Relaxed crystal structures

Sr2NF (R-3m), relaxed in HSE06:
{"group": "R-3m", "cell": {"a": 3.765, "c": 18.528}, "sites": [["N", "3a", 0, 0, 0], ["F", "3b", 0, 0, 0.5], ["Sr", "6c", 0, 0, 0.2599]]}

Ca2NF (Pmmn), relaxed in HSE06:
{"group": "Pmmn", "origin": 2, "cell": {"a": 3.536, "b": 4.836, "c": 7.298}, "sites": [["N", "2a", 0.25, 0.25, 0.1434], ["F", "2a", 0.25, 0.25, 0.6001], ["Ca", "2b", 0.25, 0.75, 0.0894], ["Ca", "2b", 0.25, 0.75, 0.6501]]}

SrCaNF (Pmmn), relaxed in HSE06:
{"group": "Pmmn", "origin": 2, "cell": {"a": 3.738, "b": 4.807, "c": 8.152}, "sites": [["N", "2a", 0.25, 0.25, 0.1298], ["F", "2a", 0.25, 0.25, 0.5718], ["Ca", "2b", 0.25, 0.75, 0.0651], ["Sr", "2b", 0.25, 0.75, 0.6563]]}

SrCa3N2F2 (Pmmn), relaxed in HSE06:
{"group": "Pmmn", "origin": 2, "cell": {"a": 3.623, "b": 4.833, "c": 15.396}, "sites": [["F", "2a", 0.25, 0.25, 0.0438], ["Sr", "2b", 0.25, 0.75, 0.0826], ["N", "2a", 0.25, 0.25, 0.8053], ["Ca", "2b", 0.25, 0.75, 0.7761], ["Ca", "2b", 0.25, 0.75, 0.3019], ["N", "2a", 0.25, 0.25, 0.3309], ["Ca", "2b", 0.25, 0.75, 0.5705], ["F", "2a", 0.25, 0.25, 0.5448]]}

SrCa3N2F2 (P2/c), relaxed in HSE06:
{"group": "P2/c", "cell": {"a": 6.069, "b": 7.552, "c": 6.062, "beta": 106.5}, "sites": [["Sr", "2f", 0.5, 0.6432, 0.25], ["Ca", "2e", 0, 0.3402, 0.25], ["Ca", "2f", 0.5, 0.0772, 0.25], ["Ca", "2e", 0, 0.9133, 0.25], ["N", "4g", 0.751, 0.1371, 0.0074], ["F", "4g", 0.7739, 0.5964, 0.009]]}

BaCa3N2F2 (P2/c), relaxed in HSE06:
{"group": "P2/c", "cell": {"a": 6.231, "b": 7.523, "c": 6.172, "beta": 106.75}, "sites": [["Ba", "2f", 0.5, 0.6339, 0.25], ["Ca", "2e", 0, 0.3346, 0.25], ["Ca", "2f", 0.5, 0.0743, 0.25], ["Ca", "2e", 0, 0.9038, 0.25], ["N", "4g", 0.747, 0.1345, 0.0124], ["F", "4g", 0.8108, 0.6175, 0.0268]]}

BaCaNF (Pmmn), relaxed in HSE06:
{"group": "Pmmn", "origin": 2, "cell": {"a": 3.919, "b": 4.798, "c": 9.058}, "sites": [["N", "2a", 0.25, 0.25, 0.1169], ["F", "2a", 0.25, 0.25, 0.5551], ["Ca", "2b", 0.25, 0.75, 0.048], ["Ba", "2b", 0.25, 0.75, 0.6667]]}

SrCa3N2F2 (R-3m), relaxed in HSE06:
{"group": "R-3m", "cell": {"a": 7.219, "c": 17.515}, "sites": [["N", "3a", 0, 0, 0], ["N", "9d", 0.5, 0, 0.5], ["F", "3b", 0, 0, 0.5], ["F", "9e", 0.5, 0, 0], ["Sr", "6c", 0, 0, 0.2476], ["Ca", "18h", 0.1483, 0.8517, 0.0892]]}

SrCa3N2F2 (P-4m2), relaxed in HSE06:
{"group": "P-4m2", "cell": {"a": 4.972, "c": 10.759}, "sites": [["N", "1a", 0, 0, 0], ["N", "1c", 0.5, 0.5, 0.5], ["N", "2g", 0, 0.5, 0.2573], ["F", "1d", 0, 0, 0.5], ["F", "1b", 0.5, 0.5, 0], ["F", "2g", 0, 0.5, 0.7211], ["Sr", "2e", 0, 0, 0.2364], ["Ca", "2f", 0.5, 0.5, 0.2841], ["Ca", "2g", 0, 0.5, 0.0345], ["Ca", "2g", 0, 0.5, 0.4798]]}

SrCa3N2F2 (R-3m), relaxed in HSE06:
{"group": "R-3m", "cell": {"a": 3.581, "c": 70.512}, "sites": [["N", "3a", 0, 0, 0], ["Sr", "6c", 0, 0, 0.6866], ["F", "6c", 0, 0, 0.3785], ["Ca", "6c", 0, 0, 0.0683], ["N", "6c", 0, 0, 0.7525], ["Ca", "6c", 0, 0, 0.4366], ["F", "6c", 0, 0, 0.1262], ["Ca", "6c", 0, 0, 0.8159], ["N", "3b", 0, 0, 0.5]]}
